Cubic YAu5 from first principles

The starting structure is a guess, made by putting other elements into a known structure and scaling its cell.

How was it computed?
We optimised the atoms and lattice with plane-wave r2SCAN in our DFT code, keeping the symmetry. For comparison we relaxed it with the hybrid HSE06 (our DFT code) and PBEsol (our DFT code).

Computing times, on virtual CPUs of a shared AMD EPYC server
Method | k-points | One run
r2SCAN (our DFT code) | 8×8×8 | 39 s on 1 CPU
r2SCAN (VASP) | 8×8×8 | not given
PBEsol (our DFT code) | 8×8×8 | 21 s on 1 CPU
r2SCAN+SOC (our DFT code) | 8×8×8 | 66 s on 1 CPU
HSE06 (our DFT code) | 7×7×7 | 41 s on 6 CPUs
One run is the wall time to compute the 6-atom cell from scratch, at fixed geometry with those k-points, plus any analysis of its bands, orbitals and charges, which differs between methods.

HSE06 tends to make a metal's bands too wide and its moments too large, so a GGA is often nearer to measurement. The density of states is a broadened average over interpolated bands, and can be 20% or more from the value at the Fermi level itself.

Where are the atoms?
The crystal is cubic (F-43m). Its primitive cell in JSON:
{"lattice_angstrom": [[0.0, 3.8788, 3.8788], [3.8788, 0.0, 3.8788], [3.8788, 3.8788, 0.0]], "species": ["Y", "Au", "Au", "Au", "Au", "Au"], "fractional": [[0.0, 0.0, 0.0], [0.75, 0.75, 0.75], [0.3753, 0.8741, 0.3753], [0.3753, 0.3753, 0.8741], [0.3753, 0.3753, 0.3753], [0.8741, 0.3753, 0.3753]]}

What is known of its stability?
At 0 K, PBEsol finds a vibration that is very soft or unstable, though HSE06 finds no imaginary vibration at the zone centre.

What does the calculation predict?
Property | r2SCAN | HSE06 | PBEsol
Formation energy (eV/atom) | −0.476 | −0.459 | −0.457
Volume per atom (Å³) | 19.45 | 19.51 | 18.91
Bulk modulus (GPa) | n/a | 126 | 145
Density of states at E_F (states/eV per atom) | 0.52 | 0.52 | 0.51
Shear modulus (GPa) | n/a | n/a | 37
Debye temperature from elasticity (K) | n/a | n/a | 194

It has no band gap in r2SCAN. It has none in HSE06 either. BLYP in the program VASP disagrees on the volume per atom, giving 21.41 Å³.